Relaxed point defects in Cd2SnSiP4 (I-4)

Each is one defect in a periodic cell, named by the atoms that it adds and removes. Nearby atoms may have rearranged, and its site needn't be the most stable one. Unless it was free, the lattice is the bulk crystal's, which may come from another functional.

Bi in place of one Sn atom (BiCd24P48Si12Sn11, charge +1), relaxed in r2SCAN:
96
Lattice="-8.7151 -8.7151 -5.5242 8.7151 -8.7151 -5.5242 5.8101 -5.8101 11.0483" pbc="T T T"
P 1.615 -16.102 -9.586
Cd 0.032 -14.492 -8.328
P 1.632 -18.791 -7.077
P -4.242 -12.913 -7.009
P 1.577 -12.907 -7.001
Cd 2.926 -14.501 -5.542
Sn 0.001 -11.617 -5.524
Sn 5.81 -11.626 -5.538
Cd 2.896 -8.734 -5.525
P -1.292 -13.199 -4.054
P -4.514 -10.055 -4.051
P 7.098 -10.044 -4.059
P 4.506 -7.377 -4.05
P 4.527 -19.003 -4.049
P 1.353 -15.806 -3.973
P 4.521 -13.185 -4.041
P 1.287 -10.048 -4.039
P -1.298 -7.389 -4.042
Si 5.809 -14.526 -2.765
Cd 8.686 -11.657 -2.805
Cd -2.897 -11.622 -2.761
Cd 2.907 -11.615 -2.762
Si -5.785 -8.694 -2.791
Si -0.003 -8.714 -2.759
Si 5.784 -8.733 -2.791
Cd -2.904 -5.808 -2.764
Cd 2.891 -5.807 -2.76
Cd 2.941 -17.461 -2.722
Si -0.02 -14.499 -2.732
P 7.088 -7.357 -1.554
P 4.482 -21.628 -1.484
P -1.327 -15.817 -1.465
P 4.487 -15.812 -1.468
P 1.337 -13.226 -1.475
P 7.141 -13.242 -1.478
P -1.328 -10.011 -1.479
P 4.485 -10.006 -1.471
P -4.482 -7.422 -1.476
P 1.328 -7.424 -1.481
P -1.325 -4.201 -1.48
Cd 5.815 -17.434 0.001
Sn 2.903 -14.53 0.009
Sn 8.715 -14.537 0.001
Cd 5.786 -11.652 -0.019
Cd -5.782 -11.646 0.022
Cd -0.004 -11.613 0.008
Sn -2.898 -8.714 -0.004
Sn 2.895 -8.717 -0.003
Bi 8.717 -8.718 -0.006
Cd -0.003 -5.817 -0.004
Cd 5.779 -5.792 0.019
Sn 2.9 -2.901 -0.012
P 4.188 -18.757 1.471
P 1.613 -16.103 1.482
P 7.421 -16.102 1.482
P -1.614 -12.95 1.477
P 4.192 -12.957 1.488
P 10.002 -12.951 1.474
P 1.616 -10.291 1.481
P 7.357 -10.339 1.548
P -1.615 -7.14 1.478
P 4.184 -7.141 1.478
P 1.619 -4.485 1.465
Si 2.903 -17.431 2.765
Si 8.719 -17.429 2.76
Cd 0 -14.524 2.76
Cd 5.805 -14.538 2.763
Cd 11.624 -14.528 2.759
Si -2.9 -11.62 2.763
Si 2.904 -11.621 2.766
Si 8.732 -11.644 2.791
Cd 0.001 -8.714 2.759
Cd 5.773 -8.684 2.805
Si 2.901 -5.807 2.768
P 4.232 -16.145 4.048
P 10.046 -16.136 4.04
P 1.575 -12.914 4.045
P -1.576 -10.321 4.038
P 1.577 -7.105 4.046
P 4.244 -4.52 4.038
P 7.377 -12.919 4.051
P 4.231 -10.335 4.055
P 10.041 -10.328 4.056
Cd 2.911 -14.523 5.517
Sn 0.001 -11.611 5.511
Sn 5.806 -11.623 5.536
Sn 11.626 -11.626 5.519
Cd 2.9 -8.718 5.527
Cd 8.712 -8.717 5.539
Sn 5.804 -5.81 5.534
P 1.288 -10.05 7.003
P 7.094 -10.044 7.004
P 4.514 -7.389 7.001
Si 5.807 -8.713 8.287
P 7.139 -7.42 9.562
Cd 5.81 -5.813 11.035

Bi in place of one Sn atom (BiCd24P48Si12Sn11, charge -1), relaxed in r2SCAN:
96
Lattice="-8.7151 -8.7151 -5.5242 8.7151 -8.7151 -5.5242 5.8101 -5.8101 11.0483" pbc="T T T"
P 1.647 -16.137 -9.58
Cd 0.012 -14.543 -8.339
P 1.706 -18.843 -7.161
P -4.235 -12.933 -7.019
P 1.569 -12.938 -7.019
Cd 2.906 -14.527 -5.528
Sn -0.01 -11.664 -5.522
Sn 5.819 -11.62 -5.521
Cd 2.871 -8.821 -5.505
Cd 8.711 -8.714 -5.52
P -4.435 -10.06 -4.138
P 4.453 -7.416 -4.103
P 4.498 -19.004 -4.024
P -1.293 -13.225 -4.034
P 4.529 -13.196 -4.049
P 1.271 -10.115 -4.008
P 7.089 -10.03 -4.047
P -1.3 -7.414 -4.034
P 1.377 -15.749 -3.924
Si 5.815 -14.52 -2.756
Cd -2.911 -11.64 -2.777
Cd 8.729 -11.636 -2.823
Si -5.743 -8.788 -2.824
Si -0.009 -8.751 -2.752
Si 5.773 -8.675 -2.796
Cd 2.903 -5.829 -2.776
Cd 2.891 -17.435 -2.723
Si 0.048 -14.482 -2.711
Cd 2.927 -11.651 -2.721
Cd -2.916 -5.843 -2.746
P 7.054 -7.34 -1.607
P 4.466 -21.634 -1.473
P -1.3 -15.805 -1.462
P 4.491 -15.805 -1.461
P 7.157 -13.222 -1.497
P -1.349 -10.024 -1.46
P 4.501 -10.009 -1.479
P -4.495 -7.455 -1.482
P 1.332 -7.455 -1.487
P -1.334 -4.211 -1.48
P 1.319 -13.178 -1.39
Cd 5.81 -17.436 -0.006
Sn 2.89 -14.538 0.015
Sn 8.717 -14.519 -0.004
Cd 5.81 -11.65 0.006
Bi 8.718 -8.76 0.007
Sn -2.92 -8.721 0.012
Sn 2.922 -8.728 -0.002
Cd 0.002 -5.839 -0.019
Cd 5.802 -5.832 -0.006
Sn 2.919 -2.92 -0.022
Cd -0.02 -11.585 0.068
P 4.182 -18.769 1.442
P 1.634 -4.516 1.441
P 1.599 -16.124 1.478
P 7.433 -16.114 1.465
P -1.634 -12.953 1.501
P 4.177 -12.963 1.482
P 9.981 -12.94 1.486
P 1.624 -10.268 1.505
P 4.213 -7.163 1.491
P -1.617 -7.145 1.482
P 7.285 -10.416 1.645
Si 2.904 -17.455 2.746
Cd 5.811 -14.535 2.74
Si 8.71 -17.452 2.758
Cd -0.016 -14.549 2.759
Cd 11.601 -14.518 2.752
Si 8.638 -11.684 2.815
Si -2.924 -11.621 2.776
Si 2.903 -11.623 2.772
Cd -0.005 -8.708 2.777
Cd 5.793 -8.717 2.833
Si 2.917 -5.821 2.755
P 4.261 -16.18 4.009
P 10.047 -16.166 4.031
P 1.569 -12.927 4.024
P 10.017 -10.373 4.037
P -1.574 -10.341 4.048
P 1.579 -7.096 4.048
P 7.369 -13.008 4.114
P 4.204 -10.352 4.096
P 4.239 -4.536 4.051
Cd 2.959 -14.528 5.448
Sn 5.804 -11.653 5.541
Sn 0.005 -11.643 5.518
Sn 11.591 -11.64 5.52
Cd 2.882 -8.714 5.549
Cd 8.714 -8.747 5.514
Sn 5.818 -5.821 5.528
Cd 2.911 -2.915 5.526
P 1.287 -10.071 7.009
P 7.092 -10.058 7.004
P 4.511 -7.385 7.009
Si 5.801 -8.727 8.286
P 7.125 -7.439 9.575

Bi in place of one Sn atom (BiCd24P48Si12Sn11, atomic moments summing to 0.5 μB), relaxed in r2SCAN:
96
Lattice="-8.7151 -8.7151 -5.5242 8.7151 -8.7151 -5.5242 5.8101 -5.8101 11.0483" pbc="T T T"
P 1.631 -16.116 -9.583
Cd 0.021 -14.508 -8.335
P 1.664 -18.818 -7.117
P -4.246 -12.915 -7.014
P 1.572 -12.916 -7.009
Cd 2.917 -14.507 -5.533
Sn -5.811 -11.615 -5.54
Sn -0.009 -11.636 -5.522
Sn 5.813 -11.616 -5.53
Cd 2.878 -8.773 -5.523
P -4.474 -10.047 -4.096
P 7.085 -10.028 -4.054
P 4.467 -7.398 -4.087
P 4.514 -19.003 -4.04
P -1.294 -13.21 -4.043
P 4.524 -13.183 -4.045
P 1.276 -10.077 -4.028
P -1.297 -7.394 -4.035
P 1.376 -15.765 -3.937
Si 5.808 -14.522 -2.762
Cd -2.904 -11.628 -2.769
Cd 8.696 -11.641 -2.814
Si -5.768 -8.739 -2.804
Si -0.007 -8.73 -2.755
Si 5.771 -8.692 -2.796
Cd -2.913 -5.818 -2.757
Cd 2.893 -5.814 -2.773
Cd 2.919 -17.448 -2.721
Si 0.017 -14.483 -2.719
Cd 2.912 -11.624 -2.742
P 7.056 -7.328 -1.59
P 4.472 -21.628 -1.475
P -1.313 -15.806 -1.465
P 4.489 -15.806 -1.462
P 7.142 -13.23 -1.487
P -1.339 -10.014 -1.468
P 4.493 -10.002 -1.477
P -4.493 -7.431 -1.481
P 1.328 -7.433 -1.486
P -1.333 -4.202 -1.48
P 1.324 -13.191 -1.427
Cd 5.815 -17.431 -0.001
Sn 2.893 -14.527 0.011
Sn 8.714 -14.523 -0.001
Cd -0.013 -11.594 0.041
Cd 5.79 -11.648 -0.008
Sn -2.915 -8.715 -0.001
Sn 2.907 -8.717 -0.005
Bi 8.711 -8.721 0
Cd -0.007 -5.826 -0.013
Cd 5.78 -5.801 0.01
P 4.179 -18.756 1.453
P 1.604 -16.108 1.48
P 7.425 -16.101 1.474
P 4.182 -12.958 1.485
P -1.629 -12.949 1.487
P 9.99 -12.944 1.483
P 1.619 -10.271 1.492
P -1.621 -7.141 1.476
P 4.191 -7.146 1.487
P 1.62 -4.496 1.451
P 7.317 -10.376 1.594
Si 2.901 -17.436 2.758
Si 8.711 -17.435 2.76
Cd -0.009 -14.529 2.757
Cd 5.804 -14.533 2.753
Cd 11.611 -14.521 2.758
Si 8.681 -11.661 2.801
Si -2.914 -11.618 2.771
Si 2.902 -11.616 2.766
Cd -0.005 -8.708 2.766
Cd 5.784 -8.696 2.817
Si 2.901 -5.809 2.764
P 4.244 -16.155 4.03
P 10.045 -16.148 4.035
P 1.574 -12.917 4.033
P -1.576 -10.328 4.045
P 10.022 -10.343 4.045
P 1.575 -7.102 4.049
P 4.241 -4.526 4.043
P 7.371 -12.961 4.081
P 4.217 -10.34 4.072
Cd 2.935 -14.518 5.487
Cd 14.521 -14.522 5.521
Sn 0.003 -11.626 5.514
Sn 5.805 -11.635 5.535
Sn 11.599 -11.629 5.519
Cd 2.892 -8.715 5.536
Cd 8.71 -8.725 5.528
Sn 5.81 -5.814 5.527
Cd 2.918 -2.924 5.536
P 1.283 -10.053 7.004
P 7.089 -10.047 7.003
P 4.512 -7.383 7.005
Si 5.801 -8.716 8.287
P 7.128 -7.42 9.566

Lu in place of one Sn atom (Cd12LuP24Si6Sn5, charge -1), loosely relaxed in r2SCAN:
48
Lattice="2.905 -8.7151 -5.5242 2.905 8.7151 -5.5242 8.7151 -2.905 5.5242" pbc="T T T"
Cd 5.815 -0.01 -11.034
Cd 5.814 -2.87 -8.31
Cd 5.792 2.864 -8.274
P 7.437 -1.272 -7.115
P 4.13 1.307 -7.066
P 4.237 -4.501 -7.016
Sn 5.81 -5.808 -5.542
Cd 2.902 -2.897 -5.508
Cd 8.614 -2.867 -5.544
Lu 5.791 -0.006 -5.536
Sn 11.608 -0.006 -5.539
Cd 8.744 2.827 -5.462
Cd 2.909 2.91 -5.527
Sn 5.83 5.783 -5.528
P 4.547 -7.398 -4.062
P 10.243 -1.551 -4.102
P 7.085 -4.252 -4.035
P 12.871 -4.199 -4.043
P 4.514 -1.668 -3.977
P 7.094 1.622 -3.969
P 4.518 4.245 -4.041
Si 5.873 -8.762 -2.837
Cd 8.726 -5.811 -2.774
Si 11.542 -2.847 -2.807
Cd 2.94 -0.031 -2.758
Cd 8.692 0.024 -2.752
Si 11.631 2.891 -2.756
Si 5.759 -2.985 -2.721
Si 5.847 2.96 -2.742
P 10.304 -10.006 -1.481
P 7.157 -7.434 -1.514
P 10.283 -4.196 -1.494
P 7.146 -1.667 -1.496
P 1.339 -1.627 -1.464
P 4.493 1.647 -1.497
P 10.285 1.628 -1.462
P 4.488 -4.297 -1.416
P 7.121 4.267 -1.431
Cd 5.86 0.019 -0.076
Sn 8.718 -2.918 0.002
Sn 8.708 2.941 -0.012
P 4.279 -1.329 1.394
P 10.005 -7.153 1.475
P 7.437 -4.493 1.495
P 10.019 -1.342 1.488
P 7.438 1.331 1.457
Si 8.726 0 2.75
Cd 5.815 -2.904 2.762

Lu in place of one Sn atom (Cd12LuP24Si6Sn5, charge +1), loosely relaxed in r2SCAN:
48
Lattice="2.905 -8.7151 -5.5242 2.905 8.7151 -5.5242 8.7151 -2.905 5.5242" pbc="T T T"
Cd 5.808 0.001 -11.033
Cd 5.845 -2.97 -8.448
P 7.517 -1.448 -7.244
P 4.036 1.458 -7.211
P 4.279 -4.457 -6.985
Lu 5.669 -0.138 -6.038
Cd 8.691 -3.02 -5.677
Sn 5.84 5.763 -5.482
Sn 5.74 -5.704 -5.367
P 10.216 -1.596 -4.235
P 12.869 -4.218 -4.072
P 4.556 4.089 -4.111
P 4.51 -7.407 -4.01
P 7.105 -4.111 -3.989
P 6.483 0.834 -3.735
P 5.007 -0.928 -3.629
Si 5.871 -8.802 -2.876
Si 11.54 -2.81 -2.9
Cd 2.913 -5.782 -2.788
Cd 8.708 -5.758 -2.763
Cd 8.766 -0.058 -2.792
Si 5.66 2.725 -2.683
Si 11.62 2.862 -2.741
Cd 8.682 5.803 -2.748
Si 5.967 -2.74 -2.604
Cd 2.848 0.033 -2.513
P 7.123 4.057 -1.591
P 10.303 -10.013 -1.478
P 7.159 -7.481 -1.544
P 4.501 -4.117 -1.538
P 10.279 -4.085 -1.501
P 10.247 1.584 -1.51
P 1.315 -1.683 -1.411
P 7.319 -1.581 -1.285
P 4.367 1.663 -1.233
Cd 6.092 -5.628 -0.27
Cd 11.413 -5.866 -0.216
Sn 8.721 -8.725 -0.027
Cd 11.542 -0.019 -0.008
Cd 5.898 0.058 0.026
Sn 8.7 2.901 -0.03
Sn 8.812 -2.903 0.154
P 4.302 -1.341 1.383
P 10.022 -7.119 1.457
P 7.433 -4.491 1.539
P 7.456 1.375 1.533
P 10.075 -1.314 1.607
Si 8.73 0.025 2.809

Lu in place of one Sn atom (Cd12LuP24Si6Sn5, charge +3, atomic moments summing to 1 μB), loosely relaxed in r2SCAN:
48
Lattice="2.905 -8.7151 -5.5242 2.905 8.7151 -5.5242 8.7151 -2.905 5.5242" pbc="T T T"
Cd 5.837 2.906 -8.167
P 4.233 1.34 -6.963
P 4.244 -4.391 -6.866
P 7.586 -0.943 -6.778
Lu 4.911 -1.121 -6.467
Cd 2.977 -8.682 -5.481
Cd 8.644 -2.936 -5.496
Cd 8.699 2.735 -5.527
Sn 5.803 -5.749 -5.391
Cd 2.763 -2.932 -5.233
P 7.097 0.378 -5.166
P 10.314 -1.567 -4.167
P 4.644 4.119 -4.195
P 4.528 -7.344 -3.974
P 12.961 -4.155 -3.967
P 7.129 -4.198 -3.948
P 4.596 -1.501 -3.869
Cd 2.803 5.439 -3.127
Cd 8.681 -0.056 -2.888
Si 5.968 -8.573 -2.777
Si 11.589 -2.717 -2.766
Cd 8.861 -5.648 -2.683
Cd 2.891 0.062 -2.73
Si 11.566 2.931 -2.734
Si 5.813 -2.915 -2.645
Si 5.559 3.306 -2.373
P 7.312 -7.314 -1.51
P 1.31 -1.596 -1.461
P 10.149 1.641 -1.538
P 7.248 4.323 -1.473
P 10.369 -9.965 -1.422
P 4.497 -4.217 -1.36
P 10.417 -4.079 -1.373
P 7.149 -1.544 -1.449
P 4.474 1.69 -1.392
Cd 11.467 -0.023 -0.098
Sn 8.765 -8.681 -0.016
Sn 2.953 -2.805 -0.004
Sn 8.713 -2.84 0.068
Cd 5.877 0.074 0.056
Sn 8.716 2.93 0.082
P 7.366 -4.501 1.462
P 4.243 -1.268 1.491
P 9.948 -7.205 1.628
P 10.009 -1.258 1.564
P 7.431 1.401 1.564
Cd 5.927 -2.775 2.707
Si 8.737 0.091 2.841

Lu in place of one Sn atom (Cd12LuP24Si6Sn5, charge +2, atomic moments summing to 0.5 μB), loosely relaxed in r2SCAN:
48
Lattice="2.905 -8.7151 -5.5242 2.905 8.7151 -5.5242 8.7151 -2.905 5.5242" pbc="T T T"
Cd 5.806 0.006 -10.996
Cd 5.995 -3.012 -8.455
P 4.135 1.49 -7.219
P 7.443 -1.293 -7.138
P 4.344 -4.39 -6.946
Lu 5.039 -0.712 -6.284
Cd 8.682 -3.006 -5.767
Sn 5.868 5.777 -5.494
Sn 5.841 -5.695 -5.38
P 10.185 -1.58 -4.27
P 4.591 4.054 -4.175
P 4.549 -7.368 -4.058
P 6.343 0.692 -4.083
P 12.872 -4.198 -4.003
P 7.181 -4.098 -3.978
P 4.956 -0.999 -3.634
Si 11.543 -2.712 -2.917
Cd 8.614 -0.002 -2.946
Si 5.853 -8.718 -2.837
Cd 3.003 -5.774 -2.788
Si 5.69 2.613 -2.813
Cd 8.806 -5.695 -2.717
Si 11.598 2.869 -2.721
Cd 8.699 5.81 -2.713
Si 5.987 -2.755 -2.603
Cd 2.817 0.021 -2.494
P 10.177 1.564 -1.568
P 7.115 3.991 -1.63
P 10.336 -9.99 -1.452
P 7.196 -7.428 -1.54
P 4.535 -4.114 -1.528
P 10.398 -4.017 -1.428
P 1.292 -1.691 -1.38
P 7.32 -1.548 -1.302
P 4.428 1.622 -1.274
Cd 6.109 -5.616 -0.237
Cd 11.393 -5.911 -0.107
Cd 11.525 -0.008 -0.079
Sn 8.722 -8.713 -0.026
Sn 8.705 2.889 -0.007
Cd 5.892 0.028 0.089
Sn 8.832 -2.833 0.174
P 9.995 -7.147 1.51
P 7.452 -4.451 1.548
P 4.263 -1.347 1.47
P 10.113 -1.258 1.633
P 7.461 1.379 1.574
Si 8.767 0.07 2.851

B in place of one Si atom (BCd12P24Si5Sn6, charge +1), loosely relaxed in r2SCAN:
48
Lattice="2.905 -8.7151 -5.5242 2.905 8.7151 -5.5242 8.7151 -2.905 5.5242" pbc="T T T"
Si 8.689 0.006 -8.293
Cd 5.508 -2.662 -8.058
P 4.184 1.318 -7.068
P 4.251 -4.565 -6.985
P 7.353 -1.253 -6.971
Cd 8.692 -2.961 -5.594
Sn 5.893 -5.821 -5.534
Cd 2.911 -2.911 -5.511
Sn 5.722 0.078 -5.515
P 6.607 2.138 -4.182
P 5.024 3.654 -4.198
P 4.537 -7.369 -4.067
P 12.84 -4.195 -4.135
P 10.327 -1.617 -4.145
P 7.131 -4.225 -4.039
P 4.515 -1.553 -4.034
Cd 2.947 -5.798 -2.769
Si 5.848 -2.88 -2.793
Si 11.58 -2.91 -2.803
Cd 8.693 -5.819 -2.725
Cd 2.971 0.043 -2.68
Cd 8.65 5.749 -2.712
Cd 8.991 -0.184 -2.559
B 5.793 2.88 -2.499
P 7.01 4.092 -1.551
P 10.281 -10.034 -1.491
P 4.547 -4.178 -1.501
P 10.29 -4.202 -1.478
P 7.141 -1.566 -1.469
P 4.6 1.689 -1.502
P 7.105 -7.432 -1.436
P 1.375 -1.65 -1.43
P 10.301 1.66 -1.434
Sn 8.743 -8.709 -0.019
Cd 5.853 -5.775 0.033
Sn 2.978 -2.953 0.023
Sn 8.722 -2.908 0.013
Cd 0.034 0.007 -0.015
Cd 5.777 0.024 0.025
Cd 11.591 -0.027 0.037
Sn 8.597 2.901 -0.022
P 10.021 -7.148 1.492
P 7.441 -4.466 1.526
P 10.016 -1.357 1.522
P 4.192 -1.339 1.521
P 7.406 1.315 1.515
Si 8.753 -5.808 2.772
Si 8.706 -0.02 2.762

B in place of one Si atom (BCd24P48Si11Sn12, charge -1), relaxed in r2SCAN:
96
Lattice="-8.7151 -8.7151 -5.5242 8.7151 -8.7151 -5.5242 5.8101 -5.8101 11.0483" pbc="T T T"
P 1.626 -16.104 -9.565
Cd -0.002 -14.533 -8.269
P 1.569 -18.674 -6.951
P -4.21 -12.921 -6.967
P 1.584 -12.912 -6.992
Cd 2.911 -20.324 -5.521
Cd -2.839 -14.497 -5.45
Sn -0.016 -11.698 -5.453
Sn -5.8 -11.61 -5.515
Sn 5.815 -11.619 -5.524
Cd -8.712 -8.711 -5.523
Cd -2.904 -8.72 -5.518
Sn 0.006 -17.346 -5.45
Cd 2.835 -14.548 -5.449
P 4.498 -18.971 -4.026
P 4.522 -13.191 -4.046
P -4.501 -10.056 -4.013
P 1.283 -10.042 -4.045
P 7.099 -10.037 -4.041
P -1.293 -7.365 -4.044
P 4.513 -7.389 -4.048
P 1.16 -15.711 -3.911
P -1.171 -13.331 -3.911
Cd 2.83 -17.353 -2.789
B -0.003 -14.521 -2.761
Si 5.809 -14.52 -2.759
Cd -2.836 -11.688 -2.785
Si 0 -8.703 -2.761
Cd 2.92 -5.787 -2.76
Cd 2.832 -11.685 -2.73
Cd 8.722 -11.584 -2.721
Si -5.8 -8.712 -2.737
Si 5.799 -8.718 -2.749
Cd -2.918 -5.807 -2.744
P -1.191 -15.688 -1.61
P 1.192 -13.356 -1.608
P 4.486 -21.62 -1.478
P 4.478 -15.808 -1.477
P 7.14 -13.227 -1.475
P -1.326 -9.997 -1.477
P 4.456 -10.027 -1.489
P 1.332 -7.403 -1.485
P 7.122 -7.423 -1.466
P -1.318 -4.184 -1.492
P -4.5 -7.4 -1.443
Cd -0.017 -17.354 -0.067
Sn -2.826 -14.527 -0.072
Sn 2.825 -14.512 -0.064
Cd 0.027 -11.681 -0.072
Cd 5.8 -17.421 0.002
Sn 8.712 -14.526 -0.002
Cd 5.798 -11.618 0.008
Sn -2.906 -8.711 0.002
Sn 2.908 -8.705 -0.007
Cd 0.003 -5.796 0.003
P 4.16 -12.969 1.45
P 1.607 -10.306 1.441
P 4.194 -18.763 1.486
P 1.616 -16.106 1.482
P 7.423 -16.098 1.484
P -1.62 -12.927 1.468
P 10.003 -12.949 1.477
P 7.425 -10.291 1.472
P -1.61 -7.134 1.479
P 4.186 -7.13 1.478
P 1.603 -4.454 1.494
Cd 0.004 -14.508 2.744
Cd 11.65 -14.525 2.728
Si 2.913 -11.608 2.747
Cd 0.008 -8.726 2.743
Si 2.905 -17.428 2.778
Si 8.716 -17.427 2.772
Cd 5.77 -14.546 2.76
Si -2.911 -11.603 2.757
Si 8.705 -11.62 2.764
Cd 5.884 -8.639 2.776
Si 2.903 -5.798 2.765
P 10.063 -16.126 4.032
P 1.59 -12.901 4.046
P 7.367 -12.925 4.033
P -1.578 -10.319 4.049
P 4.257 -10.3 4.012
P 10.036 -10.328 4.042
P 1.574 -7.104 4.041
P 4.243 -16.176 4.09
P 4.231 -4.514 4.05
Cd 8.705 -14.531 5.518
Sn 0.002 -11.616 5.523
Sn 5.809 -11.604 5.513
Sn 11.612 -11.616 5.522
Cd 2.92 -8.712 5.521
P 1.294 -10.035 7.001
P 7.126 -10.022 6.973
P 4.566 -7.369 6.96
Si 5.827 -8.705 8.269
P 7.151 -7.414 9.566

B in place of one Si atom (BCd24P48Si11Sn12, atomic moments summing to 0.5 μB), relaxed in r2SCAN:
96
Lattice="-8.7151 -8.7151 -5.5242 8.7151 -8.7151 -5.5242 5.8101 -5.8101 11.0483" pbc="T T T"
P 1.62 -16.107 -9.561
Cd 0 -14.538 -8.267
P -4.216 -12.929 -6.955
P 1.577 -12.922 -6.978
P 1.564 -18.677 -6.941
Sn -5.806 -11.617 -5.501
Sn 5.81 -11.622 -5.517
Cd -2.905 -8.726 -5.507
Cd 2.901 -8.731 -5.519
Sn 0 -17.356 -5.434
Cd 2.845 -14.552 -5.438
Cd -2.851 -14.501 -5.439
Sn -0.016 -11.7 -5.436
P 4.499 -18.988 -4.021
P 4.516 -13.192 -4.034
P -4.508 -10.056 -4.001
P 1.287 -10.049 -4.03
P 7.098 -10.044 -4.031
P -1.294 -7.375 -4.035
P 4.513 -7.386 -4.044
P 1.149 -15.699 -3.895
P -1.165 -13.354 -3.898
Cd 2.851 -17.373 -2.778
Si 5.808 -14.524 -2.762
Cd -2.852 -11.682 -2.779
Si 0.004 -8.706 -2.751
Cd 2.916 -5.794 -2.751
B -0.009 -14.524 -2.715
Cd 2.833 -11.684 -2.718
Cd 8.718 -11.59 -2.714
Si -5.806 -8.708 -2.726
Si 5.803 -8.717 -2.744
Cd -2.915 -5.81 -2.739
P -1.188 -15.692 -1.585
P 1.186 -13.361 -1.584
P 4.484 -21.632 -1.47
P 4.474 -15.808 -1.478
P 7.133 -13.238 -1.469
P -1.32 -10.013 -1.474
P 4.454 -10.026 -1.485
P 1.332 -7.408 -1.471
P 7.123 -7.418 -1.453
P -1.324 -4.187 -1.482
P -4.501 -7.4 -1.432
Sn -2.831 -14.535 -0.053
Cd 0.029 -11.68 -0.051
Sn 2.906 -20.332 -0.001
Cd -0.026 -17.368 -0.042
Cd 5.798 -17.432 0.004
Sn 2.824 -14.518 -0.048
Sn 8.708 -14.536 0.005
Cd -5.805 -11.615 0.001
Cd 5.791 -11.626 0.009
Sn -2.909 -8.717 0.008
Sn 2.908 -8.709 0.006
Cd 0.001 -5.796 0.005
Cd 0.004 -0.008 0.011
P 4.195 -18.765 1.493
P 1.612 -16.112 1.494
P 7.413 -16.104 1.492
P 4.164 -12.978 1.461
P 10.006 -12.959 1.479
P -1.615 -12.938 1.476
P 1.608 -10.311 1.455
P 7.414 -10.3 1.484
P -1.606 -7.139 1.483
P 4.189 -7.134 1.497
P 1.599 -4.463 1.506
Cd 11.645 -14.536 2.742
Si 2.904 -17.438 2.791
Si 8.711 -17.436 2.779
Cd 5.772 -14.554 2.779
Cd 0.003 -14.516 2.761
Si -2.907 -11.619 2.769
Si 2.911 -11.619 2.758
Si 8.704 -11.632 2.764
Cd 0.009 -8.733 2.754
Cd 5.879 -8.652 2.795
Si 2.896 -5.805 2.774
P 10.056 -16.133 4.04
P 7.374 -12.933 4.048
P 4.255 -10.31 4.024
P 10.022 -10.322 4.042
P 4.239 -16.185 4.105
P 1.587 -12.91 4.059
P -1.58 -10.324 4.053
P 1.574 -7.109 4.052
P 4.237 -4.523 4.051
Sn 0.003 -11.619 5.532
Sn 5.811 -11.613 5.524
Cd 2.917 -8.72 5.529
P 1.293 -10.042 7.01
P 7.12 -10.03 6.988
P 4.559 -7.376 6.969
Si 5.824 -8.707 8.282
P 7.151 -7.421 9.576

Cr in place of one Si atom (Cd12CrP24Si5Sn6, atomic moments summing to 1.9 μB), relaxed in r2SCAN:
48
Lattice="2.905 -8.7151 -5.5242 2.905 8.7151 -5.5242 8.7151 -2.905 5.5242" pbc="T T T"
Cd 5.812 0.001 -11.041
Cd 5.795 -2.92 -8.293
Si 8.711 -0.007 -8.292
Cd 5.795 2.911 -8.252
P 4.236 -4.523 -6.995
P 7.399 -1.326 -7.026
P 4.23 1.281 -6.981
Sn 5.791 -5.829 -5.507
Cd 2.904 -2.903 -5.519
Cd 8.73 -2.914 -5.515
Sn 5.833 -0.034 -5.542
P 7.11 1.532 -4.067
P 4.514 4.259 -4.077
P 4.495 -7.385 -4.018
P 7.103 -4.245 -4.05
P 12.921 -4.233 -4.036
P 4.526 -1.582 -4.048
P 10.341 -1.581 -4.047
Cd 8.72 -5.813 -2.775
Si 5.815 -2.914 -2.768
Si 11.625 -2.909 -2.75
Cd 2.923 -0.003 -2.763
Cd 8.733 -0.011 -2.776
Cr 5.802 2.896 -2.789
P 10.297 -10 -1.474
P 7.148 -7.43 -1.486
P 4.481 -4.191 -1.472
P 10.285 -4.199 -1.478
P 1.322 -1.591 -1.499
P 7.143 -1.61 -1.485
P 4.466 1.617 -1.462
P 10.282 1.626 -1.495
P 7.154 4.19 -1.489
Sn 8.72 -8.711 -0.001
Cd 5.816 -5.825 -0.009
Sn 2.888 -2.884 -0.024
Sn 8.714 -2.899 0.001
Cd 5.808 -0.012 0.004
Cd 11.596 0.011 -0.005
Sn 8.725 2.921 0
P 10.008 -7.138 1.485
P 7.411 -4.474 1.475
P 4.191 -1.329 1.473
P 10.012 -1.328 1.487
P 7.43 1.332 1.466
Si 8.711 -5.803 2.749
Cd 5.812 -2.883 2.771
Si 8.715 0.002 2.758

Cr in place of one Si atom (Cd12CrP24Si5Sn6, charge -2, atomic moments summing to 3.1 μB), loosely relaxed in r2SCAN:
48
Lattice="2.905 -8.7151 -5.5242 2.905 8.7151 -5.5242 8.7151 -2.905 5.5242" pbc="T T T"
Cd 5.818 0.005 -11.025
Cd 5.842 -2.909 -8.323
Si 8.722 -0.03 -8.283
Cd 5.763 2.912 -8.191
P 4.243 -4.501 -7.004
P 7.436 -1.358 -7.018
P 4.232 1.25 -6.928
Sn 5.746 -5.887 -5.508
Cd 8.773 -2.94 -5.498
Sn 5.903 -0.041 -5.519
Cd 8.718 2.853 -5.547
Cd 2.92 2.955 -5.51
Sn 5.755 5.812 -5.5
P 7.061 -4.251 -4.072
P 4.515 -1.572 -4.055
P 7.171 1.501 -4.1
P 12.936 -4.229 -4.009
P 10.369 -1.573 -4.018
P 4.494 4.269 -4.042
P 4.459 -7.391 -3.945
Cd 8.729 -5.802 -2.828
Si 5.786 -2.921 -2.777
Cd 8.717 -0.014 -2.82
Si 11.59 2.898 -2.779
Si 11.648 -2.904 -2.742
Cd 2.855 -0.038 -2.747
Cr 5.818 2.852 -2.72
P 10.339 -9.968 -1.479
P 7.184 -7.434 -1.522
P 4.47 -4.181 -1.453
P 10.276 -4.189 -1.491
P 1.285 -1.621 -1.494
P 7.124 -1.612 -1.501
P 4.325 1.564 -1.481
P 10.274 1.605 -1.504
P 7.221 4.288 -1.478
Cd 5.765 0.037 -0.05
Sn 8.725 -8.717 -0.005
Cd 11.618 -5.804 -0.007
Sn 8.696 -2.888 -0.014
Sn 8.74 2.984 -0.043
P 7.449 1.349 1.414
P 10.008 -7.138 1.484
P 7.407 -4.477 1.454
P 4.205 -1.324 1.466
P 10.005 -1.317 1.464
Si 8.729 0.041 2.734
Cd 5.851 -2.859 2.804
